Relaxed structures: Mg3CdSe4

One point defect at a time was put into Mg3CdSe4: Cd-on-Mg antisite; Se vacancy; Cd vacancy. The perfect cell has 32 atoms. Its lattice was held, and the atoms relaxed.

A neutral Cd-on-Mg antisite in Mg3CdSe4 (P-43m), 32-atom cell, relaxed in r2SCAN:
{"group": "I-42m", "cell": {"a": 11.984, "c": 11.984}, "sites": [["Cd", "2a", 0, 0, 0], ["Cd", "8i", 0.2488, 0.2488, 0.5006], ["Mg", "2b", 0, 0, 0.5], ["Mg", "4c", 0, 0.5, 0], ["Mg", "16j", 0.0005, 0.2509, 0.2507], ["Se", "8i", 0.1216, 0.1216, 0.3719], ["Se", "8i", 0.1258, 0.1258, 0.8689], ["Se", "16j", 0.1219, 0.3779, 0.1275]]}

A neutral Cd-on-Mg antisite in Mg3CdSe4 (P-43m), 32-atom cell, relaxed in PBEsol:
{"group": "I-42m", "cell": {"a": 11.943, "c": 11.943}, "sites": [["Cd", "2a", 0, 0, 0], ["Cd", "8i", 0.2488, 0.2488, 0.5005], ["Mg", "2b", 0, 0, 0.5], ["Mg", "4c", 0, 0.5, 0], ["Mg", "16j", 0.0006, 0.2507, 0.2503], ["Se", "8i", 0.1222, 0.1222, 0.3723], ["Se", "8i", 0.1257, 0.1257, 0.8704], ["Se", "16j", 0.1225, 0.3773, 0.6271]]}

A neutral Se vacancy in Mg3CdSe4 (P-43m), 32-atom cell, relaxed in r2SCAN:
{"group": "R3m", "cell": {"a": 16.948, "c": 10.379}, "sites": [["Cd", "3a", 0, 0, 0.5893], ["Cd", "9b", 0.1678, 0.3356, 0.8312], ["Mg", "9b", 0.0823, 0.1646, 0.1723], ["Mg", "9b", 0.1653, 0.0827, 0.8233], ["Mg", "18c", 0.002, 0.2482, 0.4943], ["Se", "9b", 0.0012, 0.5006, 0.7544], ["Se", "9b", 0.0797, 0.1594, 0.4219], ["Se", "9b", 0.1601, 0.08, 0.0725], ["Se", "18c", 0.0853, 0.4157, 0.4106]]}

A neutral Se vacancy in Mg3CdSe4 (P-43m), 32-atom cell, relaxed in PBEsol:
{"group": "R3m", "cell": {"a": 16.89, "c": 10.343}, "sites": [["Cd", "3a", 0, 0, 0.5846], ["Cd", "9b", 0.1679, 0.3357, 0.831], ["Mg", "9b", 0.0822, 0.1644, 0.1724], ["Mg", "9b", 0.1612, 0.0806, 0.8214], ["Mg", "18c", 0.0024, 0.2487, 0.4948], ["Se", "9b", 0.0011, 0.5006, 0.7536], ["Se", "9b", 0.0789, 0.1577, 0.4235], ["Se", "9b", 0.1607, 0.0803, 0.0725], ["Se", "18c", 0.0857, 0.4166, 0.4115]]}

A neutral Cd vacancy in Mg3CdSe4 (P-43m), 32-atom cell, spin-polarized, relaxed in r2SCAN:
{"group": "I-43m", "cell": {"a": 11.984}, "sites": [["Cd", "6b", 0, 0, 0.5], ["Mg", "24g", 0.0013, 0.2483, 0.2483], ["Se", "8c", 0.1269, 0.1269, 0.8731], ["Se", "24g", 0.1267, 0.3713, 0.6287]]}

A neutral Cd vacancy in Mg3CdSe4 (P-43m), 32-atom cell, spin-polarized, relaxed in PBEsol:
{"group": "I-43m", "cell": {"a": 11.943}, "sites": [["Cd", "6b", 0, 0, 0.5], ["Mg", "24g", 0.0005, 0.2476, 0.2476], ["Se", "8c", 0.1238, 0.1238, 0.8762], ["Se", "24g", 0.1263, 0.3718, 0.6282]]}
